Relaxed point defects in Tl4Zr2Si3O12 (R-3c)

Each is one defect in a periodic cell, named by the atoms that it adds and removes. Nearby atoms may have rearranged, and its site needn't be the most stable one. Unless it was free, the lattice is the bulk crystal's, which may come from another functional.

Zr in place of one O atom (O47Si12Tl16Zr9, charge -1, atomic moments summing to 1.6 μB), loosely relaxed in r2SCAN:
84
Lattice="-9.4988 0 0 -4.7494 -8.2262 0 -4.7494 -2.7421 15.7082" pbc="T T T"
Tl -4.905 -7.914 0.077
Zr -4.861 -2.677 0.22
O -8.262 -6.832 0.632
O -8.721 -3.783 0.587
O -11.051 -5.517 0.918
Tl -1.621 -2.389 1.147
O -3.655 -3.972 1.409
O -4.012 -1.068 1.444
O -6.507 -2.838 1.61
Tl -11.332 -8.191 1.84
Si -8.125 -7.858 1.902
Si -8.094 -3.085 1.915
Si -12.317 -5.295 1.983
Tl -5.857 -5.44 2.177
O -8.763 -1.612 2.281
O -6.606 -8.12 2.521
O -8.975 -7.077 3.071
O -8.475 -4.084 3.154
O -11.399 -4.872 3.406
Zr -14.359 -8.55 3.661
Tl -4.962 -2.364 3.72
Zr -9.5 -5.495 4.211
O -12.512 -8.645 4.537
O -5.088 -6.619 4.686
Zr -13.144 -4.918 4.686
O -10.567 -1.654 4.692
O -7.602 -5.767 5.311
O -10.581 -7.051 5.361
Tl -8.203 -8.417 5.513
Tl -7.66 -3.077 5.637
O -10.119 -4.043 5.681
Si -11.526 -8.328 5.804
Si -6.082 -5.986 5.869
Si -10.89 -2.631 5.981
O -3 -2.982 6.088
O -5.298 -4.558 6.184
O -5.766 -1.316 6.283
O -12.596 -8.119 7.041
O -5.954 -7.008 7.108
Tl -11.725 -5.608 7.201
O -10.312 -1.796 7.246
Zr -4.766 -2.771 7.562
Tl -8.801 -5.534 7.885
Zr -14.319 -8.329 8.192
O -8.742 -9.348 8.458
O -6.546 -2.995 8.514
O -13.266 -4.085 8.738
O -13.292 -9.697 9.474
O -16.015 -8.344 9.513
O -13.484 -6.652 9.452
Tl -11.165 -8.034 9.569
Si -8.126 -8.561 9.775
Si -7.564 -2.751 9.795
Si -12.922 -5.175 9.939
Tl -10.939 -2.762 9.949
Tl -6.399 -5.658 9.974
O -8.775 -7.075 10.056
O -8.561 -4.024 10.118
O -11.324 -5.345 10.258
O -8.491 -9.551 11.02
O -6.551 -2.501 11.048
O -13.631 -4.471 11.217
Zr -9.566 -5.503 11.444
Tl -14.329 -8.247 11.846
Zr -4.794 -2.701 12.116
O -7.705 -5.828 12.292
O -10.62 -6.935 12.406
O -10.198 -3.827 12.501
O -5.816 -4.22 13.317
O -12.535 -2.783 13.347
O -10.318 -9.374 13.419
Si -6.766 -5.527 13.594
Si -10.969 -7.884 13.684
Si -10.951 -3.001 13.713
Tl -12.916 -5.391 13.8
Tl -7.833 -2.618 13.801
O -12.58 -8.086 13.928
O -15.287 -6.774 14.045
O -15.075 -9.743 14.066
Tl -7.932 -8.403 14.261
O -7.911 -5.255 14.745
O -10.347 -7.077 14.963
O -10.73 -3.961 15.015
Zr -14.182 -8.207 15.372

Zr in place of one O atom (O47Si12Tl16Zr9, charge -3, atomic moments summing to 0.6 μB), loosely relaxed in r2SCAN:
84
Lattice="-9.4988 0 0 -4.7494 -8.2262 0 -4.7494 -2.7421 15.7082" pbc="T T T"
Tl -13.998 -7.982 0.185
Zr -4.762 -2.744 0.255
O -8.274 -6.854 0.543
O -8.873 -3.742 0.507
O -11.081 -5.634 0.683
O -3.762 -4.304 1.431
O -3.966 -1.096 1.412
O -6.594 -2.875 1.451
Si -12.402 -5.74 1.679
Si -8.1 -7.859 1.821
Si -8.183 -3.082 1.822
Tl -6.089 -5.384 2.115
Tl -11.161 -8.483 2.298
Tl -11.452 -2.715 2.35
O -8.793 -1.625 2.292
O -6.563 -8.109 2.359
O -8.897 -7.045 3.015
O -8.585 -4.139 3.025
O -11.57 -5.434 3.227
Zr -14.316 -8.366 3.551
Tl -4.906 -2.51 3.842
Zr -9.599 -5.525 4.173
Zr -3.906 -5.198 4.327
O -12.559 -8.443 4.59
O -5.372 -6.646 4.769
O -10.565 -1.377 4.761
Tl -8.239 -8.42 5.417
O -10.529 -7.019 5.435
O -7.749 -5.687 5.382
O -10.292 -3.896 5.406
Tl -7.612 -3.004 5.353
Si -11.534 -8.253 5.856
Si -6.232 -5.914 5.986
Si -10.856 -2.455 5.969
O -5.428 -4.501 6.254
O -2.922 -2.661 6.405
O -5.822 -1.258 6.368
Tl -11.947 -5.355 6.92
O -12.602 -7.994 7.085
O -6.017 -6.928 7.236
O -10.075 -1.777 7.237
Zr -4.769 -2.722 7.559
Tl -8.989 -5.303 7.81
Zr -14.302 -8.28 8.209
O -8.77 -9.355 8.596
O -6.53 -2.927 8.583
O -13.327 -4.11 8.763
Tl -11.071 -7.92 9.333
O -13.491 -6.652 9.498
O -13.239 -9.607 9.553
O -15.978 -8.383 9.572
Tl -10.905 -2.823 9.689
Tl -6.465 -5.614 9.8
Si -8.087 -8.577 9.868
Si -7.527 -2.679 9.858
Si -12.92 -5.175 9.957
O -8.705 -7.08 10.151
O -8.531 -3.947 10.178
O -11.324 -5.359 10.273
O -8.391 -9.559 11.141
O -6.512 -2.459 11.122
O -13.619 -4.48 11.252
Zr -9.526 -5.486 11.431
Tl -14.192 -8.227 11.752
Zr -4.768 -2.735 12.167
O -10.542 -6.958 12.401
O -7.716 -5.693 12.409
O -10.21 -3.81 12.426
O -5.733 -4.195 13.438
O -12.496 -2.815 13.438
O -10.272 -9.41 13.456
Si -10.905 -7.911 13.677
Si -6.695 -5.498 13.682
Si -10.888 -3.031 13.696
Tl -12.824 -5.426 13.843
Tl -7.801 -2.647 13.846
Tl -7.852 -8.342 13.857
O -12.512 -8.11 13.907
O -15.206 -6.79 13.914
O -15.019 -9.762 13.972
O -10.254 -7.106 14.936
O -7.73 -5.344 14.939
O -10.543 -4.022 14.947
Zr -14.203 -8.202 15.281

Zr in place of one Tl atom (O48Si12Tl15Zr9, charge +3), loosely relaxed in r2SCAN:
84
Lattice="-9.4988 0 0 -4.7494 -8.2262 0 -4.7494 -2.7421 15.7082" pbc="T T T"
Zr -4.711 -2.707 0.286
O -11.316 -5.745 0.645
O -8.747 -3.93 0.825
O -8.66 -6.933 1.201
Tl -6.17 -5.665 1.41
O -3.748 -4.222 1.656
O -6.436 -2.985 1.745
Tl -11.089 -2.629 1.705
O -3.966 -1.338 1.776
Si -12.309 -5.541 1.922
Tl -11.179 -8.438 2.009
Si -8.035 -3.166 2.089
O -13.298 -6.808 2.226
O -6.496 -8.177 2.3
Si -8.137 -8.098 2.258
O -8.671 -1.703 2.486
O -11.241 -5.417 3.207
O -8.323 -4.226 3.361
Zr -14.28 -8.187 3.537
Tl -4.796 -3.133 3.717
O -8.699 -7.748 3.786
Zr -9.618 -5.38 4.344
O -5.464 -6.447 4.513
O -12.445 -8.309 4.612
O -10.661 -1.157 4.753
O -10.474 -3.784 5.405
O -7.894 -6.105 5.705
O -10.333 -7.017 5.777
Tl -12.709 -5.468 5.807
Si -11.481 -8.234 5.901
Zr -8.529 -8.223 5.929
Si -6.24 -6.016 5.874
Tl -7.956 -2.785 5.852
Si -10.979 -2.264 5.895
O -5.579 -1.224 6.028
O -3.136 -2.136 6.09
O -5.738 -4.498 6.353
O -5.924 -7.137 6.998
O -12.439 -8.141 7.189
O -10.184 -1.816 7.244
Zr -4.897 -2.943 7.387
O -8.643 -8.568 7.982
Tl -9.528 -5.059 8.039
Zr -14.267 -8.291 8.239
O -13.081 -4.043 8.388
O -6.494 -2.856 8.546
O -13.427 -6.546 9.302
O -13.277 -9.66 9.545
O -15.964 -8.267 9.501
Si -8.106 -8.319 9.542
Si -12.781 -5.083 9.672
Tl -11.151 -8.023 9.77
Si -7.541 -2.704 9.843
O -11.178 -5.259 10.006
O -8.691 -6.876 10.058
O -8.48 -4.012 10.14
Tl -6.326 -5.607 10.183
Tl -10.922 -2.565 10.329
O -8.643 -9.513 10.557
O -13.468 -4.287 10.933
O -6.528 -2.492 11.104
Zr -9.488 -5.502 11.491
Tl -14.113 -8.086 11.931
Zr -4.672 -2.653 11.954
O -10.686 -6.926 12.386
O -7.706 -5.754 12.514
O -10.117 -3.885 12.582
O -5.661 -4.207 13.333
O -12.429 -2.793 13.317
O -10.19 -9.373 13.362
Tl -7.752 -2.611 13.585
Si -10.86 -7.906 13.698
Tl -7.746 -8.34 13.802
Si -6.641 -5.471 13.752
Si -10.862 -3.048 13.788
Tl -12.808 -5.481 13.856
O -14.939 -9.805 14.112
O -15.167 -6.75 14.139
O -12.42 -8.168 14.193
O -10.09 -7.063 14.892
O -7.662 -5.171 15.022
O -10.637 -4.018 15.103
Zr -14.2 -8.331 15.522
Tl -14.192 -2.842 15.54

Zr in place of one Tl atom (O48Si12Tl15Zr9, charge +2, atomic moments summing to 0.5 μB), loosely relaxed in r2SCAN:
84
Lattice="-9.4988 0 0 -4.7494 -8.2262 0 -4.7494 -2.7421 15.7082" pbc="T T T"
Zr -4.633 -2.712 0.3
O -11.373 -5.76 0.578
O -8.902 -3.901 0.776
O -8.588 -6.976 0.89
Tl -6.175 -5.616 1.347
O -3.783 -4.226 1.639
O -6.514 -3.006 1.579
O -3.984 -1.289 1.786
Tl -11.188 -8.47 1.894
Si -12.334 -5.546 1.874
Si -8.095 -3.176 2.002
Si -8.143 -8.007 2.101
O -13.333 -6.804 2.194
O -6.521 -8.143 2.343
Tl -11.221 -2.661 2.398
O -8.704 -1.704 2.415
O -11.261 -5.473 3.152
O -8.357 -4.258 3.262
Zr -14.211 -8.174 3.545
O -8.844 -7.39 3.466
Tl -4.968 -3.067 3.84
Zr -9.55 -5.603 4.207
O -12.342 -8.329 4.578
O -5.411 -6.528 4.609
O -10.427 -1.221 4.774
O -10.48 -3.793 5.432
Tl -7.877 -2.874 5.504
O -7.908 -6.133 5.646
Tl -12.638 -5.272 5.601
O -10.267 -7.06 5.838
Si -11.447 -8.245 5.928
Si -6.276 -6.146 5.918
Si -10.891 -2.271 5.923
O -3.031 -1.969 6.139
O -5.544 -1.231 6.196
Zr -8.43 -8.183 6.328
O -5.784 -4.704 6.525
O -6.286 -7.425 6.959
O -12.497 -8.17 7.157
O -10.124 -1.87 7.31
Zr -4.949 -3.043 7.356
Tl -9.562 -4.891 7.886
O -8.67 -8.58 8.229
Zr -14.239 -8.353 8.244
O -13.057 -4.019 8.389
O -6.5 -2.891 8.556
O -13.475 -6.533 9.238
O -13.255 -9.643 9.564
O -15.913 -8.261 9.605
Si -12.794 -5.091 9.647
Tl -11.104 -7.999 9.723
Si -8.043 -8.329 9.754
Si -7.529 -2.709 9.853
O -11.2 -5.309 9.996
O -8.484 -4.004 10.14
O -8.641 -6.899 10.235
Tl -10.946 -2.619 10.225
Tl -6.331 -5.591 10.255
O -8.565 -9.526 10.742
O -13.472 -4.309 10.929
O -6.522 -2.494 11.114
Zr -9.519 -5.456 11.484
Tl -13.95 -8.007 11.881
Zr -4.692 -2.726 12.033
O -10.699 -6.9 12.384
O -10.163 -3.812 12.502
O -7.76 -5.631 12.581
O -5.644 -4.198 13.348
O -10.191 -9.366 13.38
O -12.457 -2.812 13.374
Tl -7.739 -8.325 13.456
Si -10.839 -7.885 13.692
Tl -7.774 -2.586 13.682
Si -6.641 -5.443 13.784
Si -10.863 -3.021 13.756
O -14.967 -9.753 14.001
O -15.178 -6.751 14.062
Tl -12.771 -5.46 14.067
O -12.407 -8.11 14.176
O -10.02 -7.055 14.861
O -10.51 -3.987 15.041
O -7.567 -5.153 15.112
Zr -14.29 -8.289 15.422
Tl -14.283 -2.889 15.645

Si in place of one O atom (O47Si13Tl16Zr8, charge +2), loosely relaxed in r2SCAN:
84
Lattice="-9.4988 0 0 -4.7494 -8.2262 0 -4.7494 -2.7421 15.7082" pbc="T T T"
Zr -4.801 -2.604 0.289
O -8.186 -6.819 0.699
O -11.25 -5.778 0.689
O -8.716 -3.943 0.781
Tl -11.015 -2.375 1.101
Tl -6.159 -5.517 1.475
O -3.53 -3.941 1.494
O -4.002 -1.069 1.53
O -6.444 -2.902 1.681
Si -8.072 -7.872 1.967
Si -12.112 -5.219 1.958
Si -8.022 -3.174 2.054
Tl -11.213 -8.224 2.251
O -6.495 -8.135 2.402
O -8.72 -1.714 2.403
O -11.03 -4.969 3.141
O -8.851 -7.139 3.2
O -8.204 -4.151 3.339
Si -4.487 -5.391 3.538
Zr -14.394 -8.659 3.672
Tl -4.698 -2.523 3.89
Zr -9.446 -5.495 4.303
O -5.341 -6.511 4.504
O -12.613 -8.498 4.69
O -10.718 -1.66 4.676
O -10.53 -7.006 5.488
O -7.71 -5.712 5.588
O -10.288 -4.045 5.721
Si -11.503 -8.265 5.906
Tl -8.146 -8.303 5.935
Si -6.13 -5.827 5.916
Tl -7.832 -2.951 6.008
Si -10.949 -2.582 6.03
O -5.776 -1.327 6.226
Tl -12.53 -5.366 6.251
O -5.527 -4.359 6.254
O -3.049 -2.743 6.306
O -5.745 -6.933 7.028
O -12.453 -8.045 7.226
O -10.213 -1.738 7.219
Zr -4.801 -2.744 7.574
Tl -9.464 -5.587 7.927
Zr -14.246 -8.292 8.215
O -6.605 -2.957 8.542
O -8.835 -9.311 8.552
O -13.217 -4.204 8.601
O -16.016 -8.329 9.49
O -13.495 -6.695 9.54
O -13.324 -9.686 9.583
Tl -6.441 -5.613 9.736
Si -8.118 -8.537 9.815
Si -7.593 -2.754 9.836
Tl -11.179 -8.112 9.87
Si -12.866 -5.206 9.859
Tl -10.972 -2.759 9.864
O -8.743 -7.049 10.131
O -11.253 -5.402 10.141
O -8.581 -4.033 10.137
O -8.43 -9.526 11.094
O -13.556 -4.441 11.143
O -6.532 -2.557 11.081
Zr -9.506 -5.482 11.459
Tl -14.317 -8.153 11.735
Zr -4.752 -2.751 12.084
O -7.591 -5.704 12.313
O -10.526 -6.924 12.523
O -10.241 -3.862 12.528
O -12.534 -2.798 13.446
O -10.262 -9.42 13.505
O -5.713 -4.134 13.49
Tl -7.867 -2.567 13.493
Tl -7.827 -8.285 13.595
Tl -12.823 -5.478 13.725
Si -6.71 -5.435 13.665
Si -10.901 -7.922 13.765
Si -10.932 -3.024 13.763
O -12.519 -8.109 14.018
O -15.027 -9.772 14.073
O -15.246 -6.692 14.158
O -7.896 -5.181 14.786
O -10.263 -7.165 15.091
O -10.719 -3.972 15.081
Zr -14.215 -8.236 15.338
Tl -18.728 -10.807 15.576

Si in place of one O atom (O47Si13Tl16Zr8, charge +4), loosely relaxed in r2SCAN:
84
Lattice="-9.4988 0 0 -4.7494 -8.2262 0 -4.7494 -2.7421 15.7082" pbc="T T T"
Zr -4.831 -2.701 0.275
O -8.375 -6.882 0.742
O -8.761 -3.906 0.786
O -11.25 -5.681 0.88
Tl -11.028 -2.447 1.063
Tl -11.38 -8.304 1.614
Tl -6.042 -5.594 1.646
O -4.166 -1.125 1.614
O -3.652 -4.017 1.72
O -6.452 -2.9 1.691
Si -8.264 -7.906 2.003
Si -8.012 -3.216 2.057
Si -12.045 -5.116 2.173
O -6.68 -8.207 2.457
O -8.732 -1.777 2.52
O -9 -7.185 3.268
O -10.958 -4.722 3.301
O -8.126 -4.219 3.324
Zr -14.619 -8.749 3.555
Tl -4.603 -2.576 3.82
Si -13.013 -6.339 4.163
Zr -9.366 -5.5 4.33
O -5.185 -6.495 4.432
O -12.562 -7.946 4.535
O -10.77 -1.715 4.7
O -7.596 -5.696 5.499
O -10.465 -6.854 5.623
Si -6.018 -5.785 5.814
Tl -7.827 -2.879 5.807
Si -11.435 -8.115 5.924
O -10.295 -4.06 5.909
Tl -8.053 -8.221 6.136
O -5.43 -4.295 6.104
Si -10.936 -2.574 6.104
O -5.802 -1.253 6.098
Tl -12.52 -5.153 6.357
O -3.044 -2.729 6.358
O -5.642 -6.836 6.98
O -12.465 -7.955 7.154
O -10.192 -1.662 7.206
Zr -4.88 -2.671 7.508
Tl -9.278 -5.561 7.986
Zr -14.238 -8.234 8.223
O -13.118 -4.343 8.373
O -6.648 -3.011 8.432
O -8.909 -9.335 8.571
O -16.058 -8.307 9.404
O -13.308 -9.686 9.507
O -13.479 -6.707 9.537
Si -8.139 -8.529 9.806
Si -12.819 -5.223 9.764
Si -7.603 -2.767 9.764
Tl -6.422 -5.622 9.888
Tl -10.956 -2.738 9.861
Tl -11.208 -8.115 10.062
O -8.771 -7.055 10.147
O -11.215 -5.401 10.063
O -8.59 -4.03 10.122
O -13.526 -4.347 10.957
O -6.502 -2.585 10.975
O -8.401 -9.523 11.087
Zr -9.539 -5.47 11.472
Tl -14.365 -8.204 11.773
Zr -4.751 -2.752 12.024
O -7.658 -5.693 12.35
O -10.586 -6.908 12.518
O -10.288 -3.841 12.513
O -10.296 -9.417 13.447
O -5.753 -4.126 13.439
Tl -7.926 -2.546 13.386
O -12.592 -2.829 13.462
Tl -7.842 -8.296 13.57
Tl -12.87 -5.517 13.628
Si -6.742 -5.429 13.678
Si -10.923 -7.921 13.768
Si -10.986 -3.049 13.774
O -12.531 -8.121 14.084
O -15.099 -9.806 14.161
O -15.283 -6.681 14.177
O -7.895 -5.163 14.839
O -10.216 -7.176 15.058
O -10.758 -4.057 15.057
Tl -9.486 -10.809 15.424
Zr -14.24 -8.248 15.388

Si in place of one O atom (O47Si13Tl16Zr8, charge -2), loosely relaxed in r2SCAN:
84
Lattice="-9.4988 0 0 -4.7494 -8.2262 0 -4.7494 -2.7421 15.7082" pbc="T T T"
Zr -4.807 -2.642 0.279
O -8.252 -6.807 0.651
O -10.92 -5.183 0.682
O -8.542 -3.859 0.77
Tl -10.998 -2.295 1.253
O -4.082 -1.022 1.461
O -3.576 -3.895 1.57
O -6.373 -2.816 1.733
Si -13.011 -7.126 1.787
Si -8.173 -7.825 1.928
Tl -5.935 -5.641 1.851
Si -12.015 -5.131 1.888
Si -7.936 -3.18 2.126
O -6.669 -8.165 2.461
O -8.707 -1.826 2.625
Tl -11.12 -8.589 2.935
O -8.938 -7.025 3.144
O -11.076 -4.848 3.217
O -8.109 -4.23 3.372
Zr -14.465 -8.41 3.76
Tl -4.585 -2.751 3.803
Zr -9.456 -5.437 4.304
O -10.814 -1.671 4.627
O -5.653 -6.671 4.667
O -12.798 -8.451 5.003
Tl -12.768 -5.323 5.297
O -10.614 -6.945 5.53
Tl -8.216 -8.346 5.684
O -7.874 -5.695 5.78
O -10.288 -4.004 5.766
Tl -7.827 -2.898 5.877
Si -6.249 -5.86 5.963
Si -10.956 -2.525 6.002
Si -11.562 -8.187 6.07
O -5.625 -4.365 6.238
O -5.834 -1.256 6.327
O -3.038 -2.705 6.371
O -5.852 -6.843 7.209
O -10.198 -1.642 7.168
O -12.398 -7.839 7.429
Zr -4.796 -2.785 7.537
Tl -9.827 -5.637 7.81
Zr -14.266 -8.22 8.249
O -8.84 -9.318 8.502
O -13.238 -4.276 8.503
O -6.575 -2.925 8.578
O -13.352 -9.679 9.54
O -16.051 -8.333 9.497
Tl -6.477 -5.583 9.638
O -13.569 -6.684 9.653
Tl -11.006 -2.765 9.734
Si -8.168 -8.517 9.759
Si -12.929 -5.18 9.828
Si -7.606 -2.725 9.834
O -8.785 -7.013 10.007
O -8.594 -4.021 10.043
Tl -11.25 -8.093 10.051
O -11.334 -5.372 10.197
O -8.504 -9.465 11.046
O -13.639 -4.296 11.013
O -6.628 -2.503 11.13
Zr -9.444 -5.456 11.394
Tl -14.605 -8.314 11.838
Zr -4.785 -2.651 12.107
O -7.622 -5.766 12.263
O -10.069 -3.75 12.41
O -10.422 -6.883 12.476
Tl -12.83 -5.5 13.235
O -5.758 -4.178 13.309
O -12.42 -2.789 13.257
O -10.225 -9.369 13.439
Si -6.697 -5.502 13.588
Si -10.818 -7.867 13.72
Si -10.835 -3.005 13.656
O -12.436 -8.057 13.902
O -15.152 -6.72 13.95
Tl -7.732 -2.584 13.946
O -14.964 -9.77 14.08
Tl -7.861 -8.486 14.416
O -7.814 -5.292 14.783
O -10.666 -4.056 14.902
O -10.237 -7.102 15.04
Zr -14.019 -8.092 15.326
Tl -13.359 -3.533 15.653

Si in place of one O atom (O47Si13Tl16Zr8, charge -4), loosely relaxed in r2SCAN:
84
Lattice="-9.4988 0 0 -4.7494 -8.2262 0 -4.7494 -2.7421 15.7082" pbc="T T T"
Tl -5.411 -7.685 0.164
Zr -4.807 -2.644 0.245
O -8.624 -3.724 0.553
O -8.315 -6.746 0.72
O -10.902 -5.163 0.714
Tl -10.966 -2.281 1.192
O -4.064 -1 1.389
O -3.569 -3.943 1.471
O -6.429 -2.863 1.57
Si -12.862 -7.273 1.766
Si -8.174 -7.826 1.944
Si -12.036 -5.18 1.892
Si -7.997 -3.183 1.956
O -6.688 -8.163 2.549
Tl -5.677 -5.402 2.46
O -8.701 -1.875 2.627
Tl -6.3 -0.566 2.958
O -8.282 -4.362 3.068
O -8.98 -7.109 3.179
O -11.138 -4.901 3.254
Zr -14.409 -8.465 3.756
Tl -4.358 -2.838 3.825
Zr -9.479 -5.47 4.27
O -10.688 -1.731 4.681
O -5.555 -6.799 4.799
O -12.757 -8.476 5.022
Tl -7.566 -2.944 5.288
Tl -12.73 -5.322 5.4
Tl -8.189 -8.473 5.5
O -10.557 -6.999 5.545
O -7.803 -5.708 5.662
O -10.155 -4.039 5.802
Si -6.216 -5.915 6.017
Si -11.537 -8.205 6.095
Si -10.834 -2.569 6.061
O -5.58 -4.431 6.335
O -5.834 -1.286 6.379
O -2.904 -2.755 6.499
O -10.062 -1.661 7.196
O -5.892 -6.854 7.314
O -12.374 -7.831 7.45
Zr -4.799 -2.799 7.547
Tl -9.578 -5.739 7.733
Zr -14.229 -8.232 8.274
O -8.836 -9.337 8.541
O -6.59 -2.954 8.539
O -13.333 -4.261 8.623
O -16.014 -8.364 9.516
O -13.315 -9.682 9.582
Tl -10.998 -2.792 9.579
O -13.533 -6.71 9.696
Si -8.128 -8.552 9.788
Tl -6.45 -5.605 9.762
Si -7.578 -2.745 9.814
Si -12.898 -5.206 9.882
Tl -11.19 -8.121 10.018
O -8.588 -4.023 10.033
O -8.752 -7.064 10.086
O -11.274 -5.387 10.054
O -8.4 -9.557 11.044
O -6.549 -2.576 11.074
O -13.494 -4.386 11.159
Zr -9.525 -5.399 11.361
Tl -14.504 -8.321 11.852
Zr -4.721 -2.701 12.122
O -7.725 -5.723 12.277
O -10.634 -6.763 12.374
O -10.209 -3.701 12.351
O -10.242 -9.247 13.217
O -5.768 -4.21 13.275
O -12.495 -2.757 13.364
Si -10.889 -7.794 13.612
Si -6.731 -5.512 13.561
Si -10.898 -2.98 13.67
Tl -7.759 -2.591 13.759
O -12.489 -8.047 13.863
O -15.229 -6.768 13.883
Tl -12.879 -5.326 13.88
O -15.02 -9.745 14.089
Tl -7.908 -8.485 14.465
O -7.797 -5.255 14.778
O -10.251 -7.03 14.897
O -10.609 -4.033 14.871
Zr -14.06 -8.161 15.305

Si in place of one O atom (O47Si13Tl16Zr8, charge +3, atomic moments summing to 0.6 μB), loosely relaxed in r2SCAN:
84
Lattice="-9.4988 0 0 -4.7494 -8.2262 0 -4.7494 -2.7421 15.7082" pbc="T T T"
Zr -4.827 -2.689 0.285
O -8.381 -6.912 0.71
O -11.288 -5.731 0.768
O -8.765 -3.934 0.794
Tl -11.035 -2.466 1.079
O -4.12 -1.15 1.628
Tl -11.331 -8.318 1.716
Tl -6.05 -5.574 1.66
O -3.642 -4.042 1.656
O -6.461 -2.889 1.673
Si -8.229 -7.918 1.987
Si -12.066 -5.187 2.092
Si -8.015 -3.217 2.055
O -6.632 -8.201 2.409
O -8.74 -1.78 2.514
O -10.914 -4.806 3.166
O -8.942 -7.191 3.253
O -8.102 -4.219 3.321
Zr -14.597 -8.723 3.562
Tl -4.499 -2.693 3.9
Si -13.022 -6.287 4.149
Zr -9.37 -5.494 4.313
O -5.202 -6.515 4.435
O -12.575 -7.936 4.497
O -10.795 -1.665 4.708
O -7.587 -5.694 5.511
O -10.461 -6.892 5.571
Si -6.004 -5.797 5.821
O -10.222 -4.027 5.763
Tl -7.785 -2.887 5.796
Si -11.431 -8.166 5.854
O -5.76 -1.277 5.999
Tl -8.078 -8.239 6.114
O -5.394 -4.325 6.139
Si -10.924 -2.594 6.079
O -3.013 -2.755 6.403
Tl -12.394 -5.315 6.637
O -5.64 -6.874 6.974
O -12.471 -8.112 7.097
O -10.162 -1.716 7.209
Zr -4.847 -2.722 7.552
Tl -9.329 -5.523 7.95
Zr -14.233 -8.266 8.198
O -6.703 -2.968 8.397
O -8.942 -9.265 8.529
O -13.349 -4.109 8.707
O -16.069 -8.309 9.393
O -13.491 -6.664 9.493
O -13.32 -9.66 9.558
Si -8.158 -8.523 9.782
Tl -6.455 -5.615 9.784
Si -7.608 -2.75 9.756
Si -12.895 -5.18 9.893
Tl -10.969 -2.722 9.863
Tl -11.211 -8.078 9.979
O -11.273 -5.349 10.111
O -8.601 -4.01 10.126
O -8.773 -7.044 10.151
O -6.479 -2.588 10.95
O -8.426 -9.545 11.048
O -13.566 -4.499 11.224
Zr -9.551 -5.459 11.462
Tl -14.369 -8.119 11.75
Zr -4.758 -2.751 12.049
O -7.655 -5.655 12.34
O -10.6 -6.903 12.5
O -10.295 -3.848 12.528
Tl -7.935 -2.527 13.324
O -10.299 -9.406 13.45
O -5.775 -4.083 13.496
O -12.584 -2.794 13.474
Tl -7.844 -8.273 13.556
Si -6.747 -5.405 13.678
Si -10.931 -7.907 13.754
Tl -12.866 -5.477 13.789
Si -10.979 -3.028 13.777
O -15.081 -9.777 14.102
O -12.541 -8.113 14.054
O -15.283 -6.663 14.157
O -7.906 -5.16 14.833
O -10.233 -7.155 15.044
O -10.724 -3.997 15.082
Zr -14.241 -8.264 15.373
Tl -9.465 -10.785 15.459

Si in place of one O atom (O47Si13Tl16Zr8, charge +1, atomic moments summing to 0.5 μB), relaxed in r2SCAN:
84
Lattice="-9.4988 0 0 -4.7494 -8.2262 0 -4.7494 -2.7421 15.7082" pbc="T T T"
Zr -4.794 -2.604 0.276
O -11.308 -5.802 0.639
O -8.363 -6.903 0.696
O -8.764 -3.957 0.794
Tl -11.013 -2.365 1.088
Tl -6.026 -5.578 1.464
O -3.506 -3.932 1.484
O -6.458 -2.911 1.626
O -3.996 -1.124 1.589
Si -8.096 -7.899 1.976
Si -12.107 -5.226 1.954
Si -8.019 -3.199 2.043
Tl -11.213 -8.23 2.259
O -6.505 -8.136 2.389
O -8.719 -1.741 2.422
O -10.923 -4.954 3.04
O -8.834 -7.168 3.234
O -8.152 -4.167 3.341
Zr -14.397 -8.648 3.66
Si -4.353 -5.377 3.682
Tl -4.813 -2.586 3.862
Zr -9.425 -5.49 4.275
O -5.318 -6.543 4.558
O -12.611 -8.519 4.675
O -10.715 -1.632 4.696
O -10.546 -7.012 5.47
O -7.705 -5.721 5.6
O -10.277 -4.032 5.678
Tl -8.169 -8.321 5.848
Si -11.511 -8.277 5.893
Si -6.124 -5.853 5.935
Tl -7.817 -2.972 6.012
Si -10.944 -2.581 6.031
O -5.777 -1.324 6.232
Tl -12.484 -5.375 6.319
O -5.518 -4.388 6.295
O -3.037 -2.746 6.332
O -5.783 -6.955 7.068
O -12.481 -8.09 7.205
O -10.198 -1.763 7.233
Zr -4.797 -2.737 7.581
Tl -9.518 -5.602 7.89
Zr -14.249 -8.302 8.224
O -8.831 -9.283 8.533
O -6.619 -2.929 8.54
O -13.276 -4.131 8.698
O -16.014 -8.331 9.512
O -13.497 -6.677 9.524
O -13.327 -9.674 9.614
Tl -6.459 -5.608 9.678
Si -8.121 -8.534 9.81
Tl -11.175 -8.103 9.831
Si -7.596 -2.746 9.842
Si -12.882 -5.193 9.89
Tl -10.97 -2.748 9.885
O -8.742 -7.046 10.132
O -11.262 -5.381 10.131
O -8.586 -4.027 10.131
O -8.447 -9.538 11.074
O -6.53 -2.56 11.083
O -13.558 -4.487 11.212
Zr -9.514 -5.48 11.448
Tl -14.291 -8.092 11.762
Zr -4.752 -2.759 12.094
O -7.605 -5.684 12.312
O -10.587 -6.938 12.441
O -10.238 -3.867 12.527
O -12.528 -2.79 13.435
O -10.255 -9.397 13.489
O -5.716 -4.117 13.488
Tl -7.859 -2.546 13.526
Tl -7.821 -8.27 13.566
Si -10.896 -7.896 13.734
Si -6.713 -5.418 13.659
Si -10.926 -3.009 13.749
Tl -12.831 -5.464 13.853
O -15.032 -9.744 14.005
O -12.504 -8.092 14.045
O -15.253 -6.676 14.144
O -7.881 -5.134 14.785
O -10.194 -7.063 14.973
O -10.686 -3.917 15.088
Zr -14.23 -8.272 15.364
Tl -18.717 -10.78 15.598
